Relaxed structures: amorphous SiO2/HfO2 with an oxide layer of 50% Gd and 50% Mg

Each slab has the added oxide between SiO2 below and HfO2 above. Learned potentials melted, quenched and relaxed it. DFT then relaxed only its middle, for up to 12 steps.

A slab (Gd4Hf24Mg4O106Si24), relaxed in r2SCAN:
162
Lattice="10.5 0 0 0 10.5 0 0 0 29" pbc="T T F"
O 6.974 1.133 5.356
O 4.211 0.313 5.537
O 9.504 0.503 5.546
O 8.792 3.213 5.546
O 1.548 0.157 5.58
Si 8.408 1.641 5.945
O 10.424 8.464 6.074
Si 5.689 0.572 6.207
O 9.564 5.928 6.194
Si 0.152 10.073 6.24
Si 2.854 0.858 6.252
O 3.076 2.492 6.327
Si 8.686 4.574 6.491
O 7.142 5.053 6.473
O 6.045 9.573 6.701
Si 9.586 7.378 6.971
O 4.683 4.481 7.09
O 8.088 7.968 7.07
O 5.433 1.809 7.243
Si 4.251 2.934 7.389
Si 5.97 5.375 7.536
O 8.391 1.663 7.579
O 5.741 6.997 7.615
Si 6.633 8.383 7.614
O 2.651 0.529 7.863
O 0.504 2.255 7.918
O 0.215 10.229 7.875
O 9.149 4.119 7.985
Si 9.465 2.589 8.381
Si 1.196 0.878 8.496
O 10.138 7.206 8.505
O 3.826 2.789 8.929
O 6.43 4.784 8.972
O 6.766 9.087 9.056
O 9.454 2.335 9.989
O 1.251 1.08 10.093
Si 10.264 7.284 10.104
O 2.473 4.499 10.223
O 1.388 7.071 10.215
Si 3.635 3.381 10.387
Si 6.326 9.71 10.499
O 5.277 0.438 10.647
Si 6.412 4.675 10.579
O 9.938 8.801 10.621
O 3.799 6.69 10.81
O 4.954 4.133 10.947
Si 2.333 5.984 10.857
O 9.459 6.203 10.909
Si 0.105 1.795 11.034
O 6.464 6.201 11.149
O 7.707 10.197 11.138
O 3.476 2.191 11.463
O 7.511 3.897 11.535
O 5.572 8.587 11.476
Si 5.149 7.018 11.619
Si 9.158 9.722 11.684
O 10.028 0.574 11.916
O 0.709 3.011 11.938
Si 4.684 1.215 11.991
O 1.717 5.625 12.347
Mg 8.596 5.683 12.482
O 5.897 2.095 12.6
Si 7.151 3.013 12.97
Si 0.866 4.289 12.966
O 8.85 8.934 13.051
O 4.128 0.279 13.154
O 4.771 6.813 13.169
O 8.383 2.056 13.451
O 9.905 4.677 13.54
Mg 4.608 8.952 13.597
O 7.701 6.872 13.742
O 6.732 4.247 13.955
O 1.744 4.1 14.3
Si 7.844 8.524 14.316
Gd 2.582 6.634 14.45
O 2.867 8.83 14.498
Si 8.86 0.975 14.686
Hf 6.171 6.037 14.734
O 6.186 8.473 14.693
O 10.255 0.154 14.809
O 7.655 10.367 14.805
Gd 2.739 0.458 15.242
O 4.379 6.335 15.652
O 8.679 8.182 15.672
Mg 0.007 8.823 15.732
Gd 0.033 3.823 15.773
O 8.766 2.101 15.903
O 1.085 7.075 15.86
O 1.298 2.068 16.134
O 4.784 0.739 16.208
Mg 6.275 9.901 16.175
O 6.673 5.938 16.649
O 2.39 10.491 17.427
O 10.17 5.563 17.505
O 2.923 5.449 17.631
Hf 4.708 6.736 17.576
Gd 8.37 7.086 17.611
O 6.16 8.337 17.59
O 6.537 2.998 17.727
O 10.356 8.344 17.716
O 3.128 7.989 17.777
Hf 4.944 1.69 17.94
Hf 8.346 1.881 17.87
O 10.101 3.048 17.88
Hf 1.367 6.816 17.888
O 6.941 0.394 17.994
O 3.164 2.64 17.976
Hf 1.262 1.602 18.097
O 9.794 0.539 18.215
O 4.992 5.412 19.076
O 4.67 0.161 19.21
Hf 3.049 4.228 19.248
Hf 2.989 9.456 19.184
Hf 6.587 4.229 19.347
Hf 10.066 4.443 19.304
O 8.204 5.419 19.252
Hf 6.334 9.38 19.294
Hf 10.251 9.469 19.34
O 1.29 5.458 19.511
O 8.28 8.535 19.583
O 1.382 0.176 19.665
O 8.282 2.833 19.737
O 1.331 2.959 19.741
O 1.349 8.117 19.724
O 4.891 2.948 19.795
O 4.782 8.167 19.79
O 3.058 4.097 21.398
O 6.57 4.095 21.401
O 10.066 4.097 21.401
O 3.062 9.344 21.393
O 6.57 9.344 21.395
O 10.065 9.345 21.394
O 3.061 1.568 21.593
O 6.566 1.567 21.591
O 10.063 1.568 21.596
O 3.064 6.817 21.594
O 6.562 6.815 21.59
O 10.062 6.816 21.594
Hf 1.312 2.684 21.885
Hf 4.813 2.681 21.878
Hf 8.315 2.685 21.883
Hf 1.312 7.931 21.876
Hf 4.814 7.931 21.878
Hf 8.313 7.933 21.876
Hf 3.062 0.092 22.98
Hf 6.565 0.096 22.98
Hf 10.063 0.093 22.982
Hf 3.062 5.345 22.985
Hf 6.563 5.347 22.984
Hf 10.062 5.346 22.987
O 4.81 4.05 23.349
O 4.814 9.299 23.349
O 1.312 1.239 23.411
O 4.814 1.24 23.403
O 8.312 1.242 23.41
O 1.315 4.049 23.361
O 8.318 4.051 23.36
O 1.311 6.492 23.408
O 4.814 6.493 23.411
O 8.309 6.494 23.408
O 1.315 9.296 23.35
O 8.316 9.299 23.352

A slab (Gd4Hf24Mg4O106Si24), relaxed in r2SCAN:
162
Lattice="10.5 0 0 0 10.5 0 0 0 29" pbc="T T F"
O 3.003 5.303 5.448
O 2.218 7.992 5.482
O 0.328 6.162 5.681
O 0.389 10.054 5.719
O 3.007 0.001 6.011
O 3.948 2.685 6.002
Si 1.937 6.441 5.986
O 8.006 0.011 6.14
O 5.602 4.932 6.229
O 9.13 8.247 6.207
Si 1.809 9.397 6.244
Si 4.059 4.326 6.294
O 8.254 5.712 6.446
Si 9.46 9.825 6.502
Si 9.542 6.713 6.559
Si 3.913 1.186 6.721
O 5.473 0.71 6.877
Si 6.841 5.403 7.226
Si 6.946 0.243 7.383
O 2.064 6.485 7.612
O 3.537 4.511 7.775
O 1.465 8.93 7.807
O 6.519 6.773 8.049
O 9.767 10.467 7.992
O 10.076 6.903 8.086
O 3.166 1.264 8.166
O 7.665 1.368 8.334
O 7.048 4.171 8.281
O 6.835 9.361 8.253
Si 1.074 7.456 8.447
O 5.394 2.243 8.941
Si 9.141 1.09 9.009
Si 6.793 7.977 9.108
O 10.055 2.446 9.244
Si 6.82 2.846 9.164
Si 3.016 4.425 9.363
Si 3.962 1.672 9.504
O 1.383 4.274 9.503
O 1.428 7.684 9.989
O 5.419 8.369 10.004
O 7.952 7.608 10.111
O 3.398 3.007 10.151
O 3.66 5.625 10.157
O 4.063 0.285 10.277
Si 0.352 3.338 10.359
O 8.885 0.56 10.5
O 7.403 2.644 10.628
O 6.446 0.249 10.874
Si 5.18 9.78 10.902
O 9.733 4.301 11.011
O 1.437 10.253 11.077
Si 0.981 8.698 11.225
O 9.914 8.612 11.357
Si 7.667 1.144 11.452
O 0.956 2.318 11.465
Gd 3.764 7.164 11.656
Si 8.51 7.888 11.662
Si 1.236 0.913 12.274
O 8.895 6.44 12.292
O 4.673 9.209 12.284
O 1.824 8.013 12.419
Si 9.554 4.989 12.471
O 7.525 8.759 12.51
O 7.699 1.179 13.018
O 0.527 4.94 13.123
O 0.059 0.331 13.209
O 2.518 0.963 13.293
O 8.569 4.124 13.413
O 4.47 6.303 13.449
O 2.75 3.696 13.988
Gd 6.316 9.891 14.05
Gd 1.879 9.238 14.329
Si 1.278 4.266 14.413
O 6.164 3.94 14.567
Mg 4.342 4.625 14.557
Si 7.751 4.166 14.807
Si 4.741 7.225 14.817
O 6.263 7.771 14.808
O 3.834 8.547 14.826
Gd 9.576 1.184 15.041
O 0.675 2.895 15.037
O 4.756 1.074 15.066
Hf 2.831 1.884 15.219
O 1.35 5.472 15.478
O 7.784 10.418 15.642
O 1.376 0.444 15.683
O 8.038 2.809 15.694
O 8.138 5.423 15.768
O 4.422 6.081 15.921
Hf 5.905 2.427 16.112
O 0.928 8.422 16.1
O 4.081 3.334 16.169
Mg 7.467 7.356 16.196
Hf 1.093 6.65 17.012
O 8.819 8.321 17.254
O 9.805 0.646 17.435
O 2.948 1.139 17.416
O 6.164 9.002 17.526
O 6.218 1.089 17.607
O 6.457 6.344 17.614
Hf 1.28 10.034 17.552
O 6.251 3.808 17.653
O 2.988 9.082 17.685
Hf 7.89 10.127 17.73
Hf 4.532 5.155 17.815
Hf 8.022 4.94 17.867
O 9.924 5.934 17.886
O 2.673 6.162 18.025
Hf 4.583 10.194 18.096
O 0.817 8.184 18.739
O 8.488 3.313 18.843
O 0.964 3.12 18.851
O 3.949 3.646 18.923
Hf 9.908 1.934 19.101
Hf 2.722 2.222 19.147
Hf 9.435 7.589 19.091
Mg 6.596 2.271 19.233
Hf 6.211 7.637 19.201
Mg 2.981 7.738 19.264
O 1.092 0.557 19.479
O 8.113 0.814 19.511
O 7.912 8.786 19.506
O 4.438 0.934 19.628
O 4.764 6.136 19.561
O 8.014 6.085 19.578
O 4.647 8.802 19.555
O 2.816 1.951 21.222
O 6.313 1.952 21.219
O 9.814 1.953 21.219
O 2.816 7.198 21.206
O 6.319 7.202 21.205
O 9.823 7.199 21.203
O 2.819 4.669 21.405
O 6.317 4.672 21.398
O 9.818 4.671 21.403
O 2.817 9.924 21.41
O 6.316 9.925 21.414
O 9.819 9.925 21.407
Hf 1.068 0.54 21.701
Hf 4.567 0.541 21.706
Hf 8.068 0.541 21.703
Hf 1.069 5.786 21.686
Hf 4.568 5.788 21.684
Hf 8.068 5.79 21.684
Hf 2.818 3.204 22.804
Hf 6.317 3.207 22.799
Hf 9.816 3.205 22.801
Hf 2.817 8.447 22.794
Hf 6.318 8.45 22.795
Hf 9.819 8.448 22.791
O 1.063 1.906 23.176
O 4.569 1.909 23.179
O 8.065 1.911 23.175
O 1.068 4.349 23.219
O 4.569 4.353 23.22
O 8.065 4.355 23.218
O 1.067 7.15 23.162
O 4.571 7.156 23.157
O 8.07 7.157 23.157
O 1.067 9.593 23.223
O 4.564 9.596 23.229
O 8.071 9.597 23.224

A slab (Gd4Hf24Mg4O106Si24), relaxed in r2SCAN:
162
Lattice="10.5 0 0 0 10.5 0 0 0 29" pbc="T T F"
O 7.656 1.917 5.541
O 2.867 2.865 5.505
O 5.545 3.432 5.472
O 0.218 3.483 5.467
O 0.972 0.906 5.604
O 0.403 8.743 5.661
O 8.999 10.304 5.66
O 10.279 6.094 5.778
O 8.203 4.44 5.876
Si 1.363 2.436 5.994
Si 7.058 3.302 6.089
Si 9.795 4.607 6.228
O 2.228 7.192 6.19
Si 0.024 10.211 6.182
Si 7.805 0.562 6.405
Si 4.264 2.882 6.351
Si 0.621 7.326 6.401
O 6.435 10.212 6.401
O 4.045 9.175 6.651
O 4.459 1.349 6.88
Si 3.308 7.849 7.199
Si 5.028 10.358 7.184
O 4.31 6.599 7.489
O 1.403 2.57 7.615
O 4.238 3.925 7.609
O 6.815 3.069 7.66
O 10.083 4.404 7.839
O 0.079 10.281 7.819
O 8.265 0.832 7.95
O 2.075 5.135 8.02
O 0.199 7.421 7.985
Si 3.682 5.298 8.242
Si 1.043 3.939 8.415
O 2.537 8.238 8.588
O 5.268 10.115 8.763
Si 9.358 0.05 8.872
Si 6.536 3.023 9.216
Si 1.079 7.797 9.29
O 5.316 2.072 9.656
O 8.532 9.471 9.707
O 6.25 4.51 9.832
O 7.857 2.563 9.91
O 1.435 3.5 9.949
O 9.954 1.142 10.01
O 3.839 5.285 9.964
Si 5.181 0.502 10.125
O 0.63 9.097 10.108
O 1.087 6.508 10.188
O 3.807 0.286 10.877
Si 9.018 2.237 10.907
Si 5.125 4.837 10.903
O 6.869 8.024 10.871
O 6.479 0.107 11.013
Gd 1.708 0.188 10.976
Si 7.631 9.463 11.05
O 9.777 3.646 11.222
Mg 2.262 5.949 11.434
Si 0.859 3.4 11.489
O 5.463 6.124 11.847
O 4.862 3.747 12.096
O 0.972 1.923 12.164
Si 6.704 7.16 12.191
O 8.537 1.643 12.287
O 1.559 4.465 12.475
O 8.355 9.462 12.501
O 8.072 6.418 12.63
O 2.76 7.386 12.698
O 1.185 9.685 12.993
O 0.175 7.209 13.069
Si 1.477 8.142 13.385
O 6.017 7.921 13.45
Gd 9.848 0.679 13.569
Mg 4.398 6.865 13.561
Si 5.24 3.754 13.703
Si 9.278 6.699 13.686
O 6.816 3.563 14.053
Mg 7.287 9.216 14.192
Mg 0.835 4.211 14.309
O 9.591 5.256 14.38
O 4.703 5.153 14.453
O 4.324 2.719 14.584
O 10.058 2.691 14.65
O 8.759 7.832 14.767
O 7.96 0.466 14.95
O 1.807 8.033 14.998
Hf 8.466 3.69 15.131
O 2.099 4.583 15.705
Hf 3.809 3.96 16.035
O 6.374 9.138 16.074
O 8.061 5.267 16.502
Hf 7.137 0.645 16.673
O 8.238 2.53 16.893
Gd 8.745 7.88 16.88
Hf 1.898 8.024 16.921
O 5.422 1.832 17.18
O 3.437 9.475 17.184
O 5.461 4.593 17.271
O 0.186 6.796 17.337
O 3.716 6.854 17.314
O 0.587 9.471 17.34
Hf 5.197 8.384 17.526
Si 6.879 5.344 17.588
O 8.389 9.958 17.7
O 3.283 2.855 17.872
O 6.745 6.96 17.857
Hf 3.914 0.757 18.083
O 0.291 2.879 18.138
O 5.688 10.119 18.353
Hf 8.902 2.966 18.784
O 7.3 4.38 18.866
Hf 5.606 3.101 18.962
O 2.048 0.847 19.113
O 1.919 7.724 19.127
O 7.247 1.814 19.21
Hf 1.785 3.001 19.247
Hf 0.506 10.035 19.194
O 1.918 5.054 19.278
Hf 0.328 6.382 19.266
Hf 3.537 6.4 19.27
O 4.661 7.988 19.636
O 9.696 1.014 19.734
O 9.755 4.714 19.747
O 9.831 8.275 19.726
Gd 7.493 10.213 19.657
O 4.589 1.495 19.796
O 4.54 4.673 19.787
O 0.73 2.963 21.386
O 5.979 2.962 21.384
O 0.732 6.464 21.387
O 5.981 6.464 21.387
O 0.731 9.963 21.386
O 5.981 9.962 21.387
O 3.452 2.961 21.581
O 8.703 2.96 21.58
O 3.452 6.459 21.581
O 8.703 6.46 21.582
O 3.453 9.958 21.582
O 8.702 9.96 21.582
Hf 4.566 1.21 21.869
Hf 9.816 1.21 21.869
Hf 4.566 4.709 21.869
Hf 9.818 4.709 21.87
Hf 4.567 8.21 21.871
Hf 9.817 8.211 21.87
Hf 1.98 2.958 22.97
Hf 7.23 2.958 22.97
Hf 1.98 6.458 22.972
Hf 7.231 6.458 22.971
Hf 1.981 9.957 22.971
Hf 7.231 9.958 22.97
O 0.685 1.212 23.343
O 5.934 1.213 23.343
O 0.684 4.712 23.344
O 5.935 4.712 23.342
O 0.684 8.214 23.346
O 5.934 8.213 23.345
O 3.126 1.208 23.392
O 8.376 1.208 23.392
O 3.126 4.708 23.395
O 8.376 4.708 23.394
O 3.125 8.206 23.394
O 8.375 8.208 23.394

A slab (Gd4Hf24Mg4O106Si24), relaxed in r2SCAN:
162
Lattice="10.5 0 0 0 10.5 0 0 0 29" pbc="T T F"
O 1.528 5.65 5.472
O 10.086 7.745 5.572
O 4.692 8.739 5.613
O 2.846 0.21 5.721
O 0.362 1.265 5.747
O 2.357 2.89 5.674
O 7.409 8.107 5.66
O 3.949 4.829 6.097
O 2.122 8.178 6.092
O 8.904 10.155 6.141
Si 1.901 1.433 6.236
Si 2.369 4.428 6.227
Si 0.961 7.053 6.154
Si 8.849 8.543 6.293
Si 3.306 9.261 6.32
O 8.444 2.309 6.373
O 6.804 4.389 6.386
Si 5.981 8.136 6.423
Si 9.491 1.085 6.593
Si 5.364 5.053 6.867
O 5.612 6.641 6.907
Si 8.04 3.655 7.196
O 9.398 4.539 7.448
O 1.598 4.3 7.683
O 0.579 6.617 7.671
O 6.166 9.104 7.731
O 1.927 1.31 7.868
O 8.875 8.168 7.867
O 3.611 9.394 7.919
O 9.86 1.13 8.18
Si 0.256 5.11 8.186
O 5.057 4.369 8.298
O 7.438 3.297 8.674
Si 4.966 9.235 8.81
O 7.335 5.97 8.95
Si 0.757 1.27 8.985
Si 8.03 7.423 9.056
Si 6.439 4.476 9.258
O 4.856 7.773 9.528
O 0.145 5.35 9.796
O 1.088 10.406 9.823
O 0.524 2.506 9.975
O 5.064 10.349 9.955
O 8.123 8.174 10.393
O 2.503 8.228 10.653
O 6.031 4.402 10.773
Si 4.007 7.594 10.922
O 8.554 1.912 11.14
Si 1.832 9.659 11.05
Si 10.021 2.41 11.3
O 4.072 6.07 11.328
Si 0.148 5.306 11.433
O 3.024 0.138 11.649
Si 4.662 10.256 11.577
O 3.716 3.438 11.774
Si 4.727 4.634 11.788
O 10.101 3.888 11.916
O 9.475 6.314 12.008
Mg 9.132 8.467 12.01
O 4.694 8.645 11.968
O 0.627 9.349 12.132
O 0.463 1.492 12.327
O 1.461 5.656 12.308
O 5.616 0.597 12.476
Mg 7.434 1.229 12.549
O 8.881 10.29 12.836
Mg 2.604 2.41 12.894
Si 10.452 0.09 13.086
O 5.429 4.876 13.216
Si 9.118 6.203 13.669
O 8.754 7.756 13.821
Si 1.51 5.319 13.975
O 1.595 3.707 14.121
O 7.851 5.311 14.119
O 7.105 1.957 14.354
O 10.454 5.743 14.441
O 0.626 0.177 14.498
Si 6.251 5.354 14.51
O 3.186 1.652 14.613
O 2.62 6.119 14.786
O 5.821 6.865 14.974
Gd 7.273 8.727 15.117
Gd 5.048 1.914 15.495
Gd 1.197 1.966 15.569
O 5.841 4.33 15.699
O 8.861 10.197 15.672
Hf 8.093 1.494 15.93
Mg 4.031 6.831 15.874
O 6.107 10.418 15.936
O 9.531 2.878 16.104
O 7.058 2.641 17.297
O 7.545 8.227 17.287
O 4.228 8.367 17.373
O 1.101 0.51 17.507
O 4.202 3.127 17.492
O 1.092 3.129 17.568
O 7.884 5.33 17.617
O 0.874 5.571 17.645
O 4.233 5.706 17.569
O 1.074 8.34 17.579
Gd 9.682 9.59 17.648
O 4.248 0.448 17.683
Hf 9.73 4.315 17.658
Hf 6.004 4.353 17.789
O 7.782 0.364 17.88
Hf 6.009 9.721 17.905
Hf 2.607 9.573 18.042
Hf 2.605 4.381 18.092
O 9.45 2.883 19.002
Hf 7.809 6.93 19.008
Hf 0.819 1.725 19.148
Hf 0.79 7.004 19.114
Hf 4.362 7.068 19.15
Hf 4.293 1.828 19.188
Hf 7.679 1.827 19.197
O 9.499 8.007 19.186
O 6.057 8.189 19.302
O 5.981 3.024 19.434
O 2.599 2.962 19.519
O 9.617 5.563 19.532
O 6.041 5.667 19.481
O 2.667 8.191 19.489
O 2.542 0.406 19.622
O 5.986 0.444 19.602
O 9.738 0.437 19.595
O 2.602 5.674 19.613
O 0.826 1.556 21.242
O 4.327 1.554 21.244
O 7.83 1.557 21.243
O 0.83 6.804 21.241
O 4.328 6.805 21.239
O 7.828 6.807 21.241
O 0.832 4.278 21.438
O 4.33 4.278 21.439
O 7.83 4.28 21.437
O 0.834 9.529 21.439
O 4.33 9.528 21.439
O 7.83 9.53 21.438
Hf 2.583 0.143 21.729
Hf 6.08 0.144 21.728
Hf 9.582 0.143 21.726
Hf 2.581 5.393 21.726
Hf 6.08 5.393 21.725
Hf 9.581 5.393 21.724
Hf 0.831 2.807 22.827
Hf 4.331 2.808 22.828
Hf 7.831 2.808 22.826
Hf 0.832 8.056 22.826
Hf 4.33 8.055 22.826
Hf 7.829 8.057 22.826
O 2.578 1.515 23.198
O 6.08 1.515 23.198
O 9.581 1.511 23.199
O 9.581 3.953 23.249
O 2.583 6.764 23.195
O 6.079 6.764 23.196
O 9.579 6.761 23.196
O 9.581 9.201 23.249
O 2.581 3.956 23.256
O 6.081 3.955 23.253
O 2.581 9.205 23.258
O 6.08 9.204 23.254

A slab (Gd4Hf24Mg4O106Si24), relaxed in r2SCAN:
162
Lattice="10.5 0 0 0 10.5 0 0 0 29" pbc="T T F"
O 2.196 9.582 5.409
O 3.457 1.497 5.548
O 4.907 9.695 5.568
O 2.229 6.995 5.694
O 3.56 4.339 5.791
O 10.252 8.343 5.925
Si 3.481 10.419 5.979
Si 1.383 8.343 6.128
O 7.583 8.795 6.179
Si 3.714 2.834 6.478
Si 2.72 5.62 6.458
Si 6.082 9.27 6.644
O 10.402 2.577 6.689
O 9.355 0.16 6.764
O 1.267 4.969 6.779
Si 9.071 9.065 6.835
O 5.261 2.635 6.999
O 6.335 0.138 7.459
Si 9.438 1.567 7.545
Si 0.986 3.529 7.453
O 5.471 8.047 7.508
O 2.467 2.821 7.575
O 3.37 10.364 7.62
O 7.912 2.169 7.698
O 3.667 6.087 7.704
O 1.453 8.596 7.734
Si 6.341 1.71 7.815
O 9.073 8.654 8.424
Si 4.519 7.212 8.517
Si 2.511 9.425 8.638
O 0.241 3.894 8.826
O 10.253 1.353 8.939
O 9.43 6.233 9.165
O 3.45 8.221 9.228
O 5.943 1.78 9.356
O 5.444 6.656 9.716
Si 9.132 7.713 9.731
Si 10.21 4.989 9.85
O 1.712 10.266 9.757
Si 0.436 0.659 10.218
O 7.721 7.748 10.52
O 0.999 5.586 10.695
O 10.386 7.928 10.787
Si 6.084 1.714 10.946
O 9.734 10.351 10.927
O 9.188 4.386 10.975
Si 6.186 7.421 10.951
O 0.945 1.744 11.336
O 5.455 8.793 11.372
O 4.837 0.813 11.51
O 7.434 0.935 11.492
O 6.071 3.159 11.588
Si 0.663 6.819 11.689
Si 8.716 0.19 12.141
O 6.097 6.446 12.246
Si 4.77 9.924 12.326
Si 9.394 4.659 12.569
O 1.918 7.274 12.605
O 3.188 9.565 12.567
O 9.971 6.245 12.739
Si 0.389 2.136 12.808
O 0.165 3.721 12.982
O 8.327 9.432 13.028
O 9.527 1.292 13.114
Si 2.088 8.726 13.404
O 8.16 4.395 13.524
O 0.563 9.238 13.501
Gd 6.062 3.147 13.705
O 5.487 10.043 13.777
Si 6.019 6.656 13.851
Mg 9.41 7.941 13.94
O 1.435 1.769 14.033
O 3.991 2.732 14.071
O 7.424 7.257 14.389
O 4.651 7.352 14.405
O 5.795 5.203 14.614
Mg 7.23 9.321 14.629
Si 2.61 2.67 14.83
O 2.516 8.867 15.015
O 2.181 4.214 15.181
Mg 4.464 9.177 15.268
Gd 0.687 10.356 15.545
O 9.322 9.148 15.606
Gd 8.01 5.069 15.709
Gd 3.824 5.652 15.735
O 9.863 6.482 15.729
O 6.62 3.066 15.907
Mg 0.618 4.937 16.085
O 2.661 1.847 16.245
O 9.674 3.607 16.163
O 6.15 9.067 16.188
O 1.81 6.194 17.216
Hf 9.505 7.867 17.155
O 0.137 1.042 17.388
O 7.671 6.751 17.396
O 4.387 4.218 17.543
O 4.456 6.876 17.576
O 0.877 8.955 17.562
O 4.032 9.371 17.626
Hf 6.25 2.969 17.778
O 1.05 3.742 17.929
O 7.902 4.224 17.891
Hf 6.229 8.213 17.884
Hf 2.884 2.776 18.024
Hf 9.601 2.769 17.973
Hf 2.622 7.915 18.049
O 8.072 9.124 17.976
O 7.704 1.635 18.138
O 4.753 1.707 18.325
O 9.894 6.532 18.82
Hf 0.729 0.057 19.135
Hf 4.178 0.048 19.219
O 2.437 1.236 19.184
Hf 1.038 5.327 19.211
Hf 8.022 5.633 19.242
Hf 8.144 0.076 19.301
Hf 4.529 5.506 19.272
O 6.215 6.678 19.489
O 6.088 9.645 19.534
O 9.744 1.355 19.633
O 2.695 6.612 19.575
O 2.829 4.075 19.699
O 6.071 4.082 19.666
O 9.704 4.152 19.696
O 2.558 9.262 19.69
O 9.744 9.309 19.766
O 0.925 5.249 21.348
O 4.424 5.248 21.35
O 7.926 5.25 21.349
O 0.924 10.497 21.331
O 4.421 10.496 21.33
O 7.923 10.497 21.332
O 0.926 2.726 21.539
O 4.429 2.724 21.539
O 7.928 2.726 21.54
O 0.925 7.971 21.531
O 4.426 7.971 21.533
O 7.925 7.971 21.532
Hf 2.678 3.84 21.835
Hf 6.177 3.84 21.836
Hf 9.676 3.842 21.835
Hf 2.676 9.088 21.815
Hf 6.176 9.088 21.815
Hf 9.676 9.087 21.815
Hf 4.427 1.25 22.918
Hf 0.927 1.251 22.918
Hf 7.928 1.251 22.919
Hf 0.925 6.507 22.928
Hf 4.425 6.508 22.929
Hf 7.925 6.508 22.929
O 2.674 5.216 23.304
O 6.175 5.216 23.303
O 9.674 5.216 23.304
O 2.675 7.657 23.348
O 2.677 10.463 23.283
O 6.174 10.462 23.282
O 9.679 10.46 23.283
O 2.677 2.401 23.355
O 6.179 2.4 23.357
O 9.677 2.4 23.357
O 6.175 7.658 23.35
O 9.675 7.657 23.35

A slab (Gd4Hf24Mg4O106Si24), relaxed in r2SCAN:
162
Lattice="10.5 0 0 0 10.5 0 0 0 29" pbc="T T F"
O 2.8 1.732 5.336
O 3.78 4.45 5.429
O 2.109 9.531 5.569
O 5.702 6.305 5.684
O 2.849 6.98 5.761
Si 3.501 2.99 6.118
Si 4.111 5.93 6.08
O 8.087 7.658 6.155
Si 2.239 0.499 6.267
Si 1.842 8.138 6.41
O 0.204 7.961 6.467
O 4.866 2.257 6.609
O 8.111 5.045 6.557
Si 7.133 6.383 6.556
O 0.777 1.049 6.694
O 9.102 10.183 6.672
Si 9.228 8.556 6.924
O 8.94 2.442 6.981
Si 9.775 1.052 7.281
O 2.535 3.349 7.383
O 3.264 0.193 7.548
Si 8.142 3.76 7.582
O 4.159 5.885 7.704
O 6.579 3.515 7.86
O 2.259 8.384 7.979
Si 5.511 2.351 8.083
O 6.653 6.576 8.099
O 4.837 8.443 8.113
Si 3.508 9.333 8.442
Si 5.133 6.892 8.547
O 8.918 8.432 8.515
O 6.283 1.079 8.729
O 9.939 0.973 8.901
Si 2.794 3.078 8.952
O 8.663 4.085 9.093
O 4.367 2.756 9.152
O 1.723 2.099 9.535
O 3.969 10.098 9.788
O 2.783 4.454 9.873
Si 5.504 0.264 10.054
Si 0.377 1.473 10.063
O 4.608 6.587 10.081
Si 9.101 8.585 10.123
O 0.165 8.184 10.391
O 6.299 9.361 10.377
Si 8.938 3.814 10.683
Si 3.857 5.207 10.829
O 8.695 10.004 10.787
O 0.788 0.222 10.953
O 9.956 2.481 10.958
O 7.519 3.266 11.256
O 5.144 4.348 11.285
O 8.167 7.755 11.309
O 5.408 1.12 11.367
O 9.51 5.031 11.526
Si 0.916 9.149 11.453
O 2.457 8.861 11.719
Si 7.157 9.081 11.748
Mg 4.023 7.707 11.832
O 3.175 5.939 12.059
Si 6.383 3.914 12.213
O 5.922 8.224 12.639
Gd 9.461 0.694 12.653
O 0.115 9.282 12.843
O 7.462 10.191 12.925
Mg 5.904 0.947 13.193
O 7.056 5.085 13.16
Gd 9.136 6.285 13.242
O 1.482 1.416 13.308
O 5.954 2.906 13.43
Gd 2.515 9.94 13.785
O 3.736 7.823 13.897
O 8.616 2.351 13.976
Mg 2.622 5.976 13.97
O 3.046 3.697 14.106
O 0.795 6.771 14.113
Si 5.197 8.516 14.146
O 4.824 10.118 14.193
Si 1.825 2.635 14.282
O 0.501 3.565 14.443
Si 9.532 3.204 14.992
Hf 6.747 3.985 15.019
O 8.764 4.657 15.173
O 1.191 9.267 15.223
O 9.282 7.64 15.318
Si 0.422 7.859 15.299
O 5.263 5.202 15.363
O 5.962 7.869 15.398
O 2.29 1.964 15.737
O 2.609 5.547 15.939
O 5.594 2.701 16.107
Hf 3.796 3.839 16.052
O 9.556 2.357 16.356
O 0.786 7.495 16.894
Hf 5.604 6.676 16.952
O 7.165 5.13 17.316
Gd 9.091 6.549 17.317
O 3.917 0.124 17.618
Hf 2.161 1.146 17.616
Mg 5.673 1.296 17.631
O 0.44 10.433 17.6
O 0.419 5.172 17.681
O 4.214 5.176 17.696
O 7.546 0.359 17.75
Hf 2.216 6.312 17.754
O 4.061 7.7 17.755
O 3.326 2.807 17.878
Hf 9.384 1.266 17.974
O 6.922 7.759 18.009
O 0.785 2.254 18.597
O 9.303 8.128 18.879
O 5.828 2.789 19
O 8.867 2.884 19.01
Hf 7.317 4.184 19.137
Hf 3.817 9.229 19.073
Hf 7.533 9.317 19.079
Hf 0.198 4.028 19.215
O 2.051 7.927 19.194
Hf 0.466 9.133 19.159
Hf 4.177 3.973 19.263
O 2.218 0.012 19.583
O 2.208 5.004 19.557
O 9.065 5.308 19.639
O 5.655 10.036 19.604
O 9.259 0.024 19.691
O 5.698 5.302 19.742
O 0.424 4.045 21.291
O 3.924 4.044 21.287
O 7.424 4.043 21.289
O 0.423 9.295 21.287
O 3.925 9.293 21.288
O 7.424 9.294 21.289
O 0.424 1.322 21.485
O 3.925 1.32 21.484
O 7.425 1.321 21.485
O 0.426 6.573 21.482
O 3.925 6.571 21.486
O 7.426 6.57 21.485
Hf 2.174 0.209 21.77
Hf 5.675 0.208 21.772
Hf 9.173 0.209 21.772
Hf 2.174 5.459 21.773
Hf 5.674 5.459 21.773
Hf 9.175 5.458 21.773
Hf 0.425 2.794 22.873
Hf 3.925 2.794 22.871
Hf 7.425 2.796 22.873
Hf 0.425 8.043 22.871
Hf 3.925 8.044 22.872
Hf 7.426 8.043 22.872
O 2.178 4.089 23.245
O 5.671 4.089 23.246
O 9.171 4.09 23.247
O 2.173 9.339 23.243
O 5.674 9.338 23.246
O 9.173 9.339 23.245
O 2.174 1.648 23.296
O 5.674 1.648 23.297
O 9.175 1.65 23.298
O 2.174 6.898 23.297
O 5.675 6.898 23.297
O 9.177 6.898 23.298
